Relaxed surfaces of In2TeS4 (I4/m)

Miller indices refer to the conventional cell with roughly a = 7.6 Å, c = 6.9 Å. A slab's termination, or an adsorbate's site, needn't be the most stable one. Unless it was free, the lattice is the bulk crystal's, which may come from another functional.

A (100) slab (8 In, 16 S and 4 Te atoms), relaxed in r2SCAN+rVV10:
28
Lattice="6.7571 0 0 0 7.2761 0 0 0 27.889" pbc="T T F"
S 0 1.296 7.101
S 3.379 6.021 7.285
In 1.646 0.141 8.436
In 5.111 0.141 8.436
Te 3.379 3.758 8.607
S 3.379 1.306 9.834
S 0 5.995 9.771
S 0 2.349 10.776
S 3.379 4.879 10.781
Te 0 7.234 12.031
In 1.672 3.556 12.153
In 5.085 3.556 12.153
S 3.379 2.288 13.395
S 0 4.907 13.428
S 0 1.35 14.494
S 3.379 6.007 14.461
In 1.707 0.082 15.736
In 5.05 0.082 15.736
Te 3.379 3.68 15.858
S 3.379 1.289 17.113
S 0 6.035 17.108
S 0 2.332 18.055
S 3.379 4.919 18.118
Te 0 7.156 19.282
In 1.733 3.497 19.453
In 5.024 3.497 19.453
S 0 4.893 20.604
S 3.379 2.342 20.788

A (110) slab (12 In, 24 S and 6 Te atoms), relaxed in r2SCAN+rVV10:
42
Lattice="6.7571 0 0 0 10.2899 0 0 0 29.7749" pbc="T T F"
Te 0 10.21 7.498
S 3.379 2.501 7.791
S 0 7.855 8.004
In 1.787 2.733 9.595
In 4.971 2.733 9.595
S 3.379 5.834 9.583
S 0 0.847 9.73
S 0 4.457 9.676
S 3.379 9.514 9.722
In 1.757 7.608 9.882
In 5 7.608 9.882
S 3.379 2.618 11.547
S 0 7.76 11.628
Te 3.379 0.06 12.253
Te 0 5.131 12.365
S 3.379 7.7 13.048
S 0 2.548 13.052
S 3.379 0.738 14.899
In 1.7 2.572 14.887
In 5.057 2.572 14.887
S 3.379 4.407 14.876
S 0 5.881 14.901
In 1.708 7.717 14.887
In 5.05 7.717 14.887
S 0 9.554 14.874
S 0 2.597 16.723
S 3.379 7.735 16.727
Te 0 0.014 17.41
Te 3.379 5.085 17.522
S 0 7.675 18.147
S 3.379 2.527 18.228
In 1.757 7.827 19.893
In 5 7.827 19.893
S 0 4.298 20.045
S 0 0.688 20.099
S 3.379 5.92 20.053
In 1.787 2.411 20.18
In 4.971 2.411 20.18
S 3.379 9.601 20.192
S 0 7.58 21.771
S 3.379 2.644 21.984
Te 0 5.225 22.277

A (101) slab (6 In, 12 S and 3 Te atoms), relaxed in r2SCAN+rVV10:
21
Lattice="6.1551 0 0 -1.8545 5.8691 0 0 0 27.4529" pbc="T T F"
S 2.328 1.108 6.96
S 3.873 4.418 7.837
In 4.216 0.483 8.249
Te 1.765 2.877 8.58
S -0.392 1.695 9.753
In -1.253 5.27 9.938
S 1.157 5.242 10.395
S 4.301 4.195 12.125
In 0.587 4.033 12.529
S 1.574 1.764 12.829
Te 5.563 0.434 13.726
S 1.543 4.972 14.624
In 2.53 2.703 14.924
S 4.971 2.542 15.328
S 1.961 1.495 17.058
In 4.37 1.466 17.515
S 3.51 5.041 17.7
Te 1.352 3.859 18.873
In 0.756 0.384 19.204
S 5.4 2.318 19.616
S 0.79 5.628 20.493

A (121) slab (8 In, 16 S and 4 Te atoms), relaxed in r2SCAN+rVV10:
28
Lattice="6.1551 0 0 0.5916 9.9121 0 0 0 24.6011" pbc="T T F"
S 3.773 6.127 7.282
S 4.076 1.845 7.687
Te 1.611 0.235 7.899
S 6.354 8.669 7.907
In 1.572 6.728 8.033
In 3.286 4.039 8.408
S 0.741 4.391 8.458
In 4.873 1.547 9.963
S 1.254 1.16 10.156
Te 6.152 5.17 10.849
S 2.242 6.927 10.774
S 4.02 3.726 10.865
S 4.895 9.451 11.295
In 1.14 9.005 11.486
In 3.16 6.761 13.115
S 5.561 6.315 13.306
S 5.844 2.128 13.736
Te 3.712 0.685 13.752
S 2.059 8.84 13.827
S 2.455 4.694 14.445
In 4.992 4.308 14.638
S 2.968 1.464 16.143
In 0.423 1.815 16.193
In 2.729 9.038 16.568
Te 2.098 5.619 16.702
S 4.102 7.098 16.694
S 5.788 4.01 16.914
S 6.683 9.639 17.319
